Relaxed surfaces of TiAl3 (I4/mmm)

Miller indices refer to the conventional cell with roughly a = 3.8 Å, c = 8.6 Å. A slab's termination, or an adsorbate's site, needn't be the most stable one. Unless it was free, the lattice is the bulk crystal's, which may come from another functional.

A (112) slab (12 Al and 4 Ti atoms), relaxed in r2SCAN:
16
Lattice="5.0633 0 0 0 5.4078 0 0 0 21.5582" pbc="T T F"
Al 0.137 2.704 7.234
Al 2.543 1.304 7.343
Al 2.543 4.104 7.343
Ti 5.029 0 7.454
Ti 3.638 2.704 9.55
Al 1.081 1.35 9.625
Al 1.081 4.058 9.625
Al 3.576 0 9.693
Al 4.714 1.354 11.933
Al 2.219 2.704 11.865
Al 4.714 4.054 11.933
Ti 2.156 0 12.009
Ti 0.766 2.704 14.104
Al 3.251 1.4 14.215
Al 3.251 4.008 14.215
Al 0.595 0 14.325

A (112) slab with N added as an adsorbate (12 Al, 1 N and 4 Ti atoms), relaxed in r2SCAN with the first 8 atoms held:
17
Lattice="5.0633 0 0 0 5.4078 0 0 0 21.5582" pbc="T T F"
Al 0.137 2.704 5.984
Al 2.543 1.304 6.093
Al 2.543 4.104 6.093
Ti 5.029 0 6.204
Ti 3.638 2.704 8.3
Al 3.576 0 8.443
Al 1.081 1.35 8.375
Al 1.081 4.058 8.375
Al 2.201 2.668 10.588
Al 4.676 4.071 10.594
Al 4.658 1.37 10.725
Ti 2.123 5.357 10.825
Ti 0.994 3.298 12.824
Al 2.961 1.434 13.02
Al 3.576 4.036 13.049
N 2.043 5.081 13.069
Al 0.433 0.607 13.279
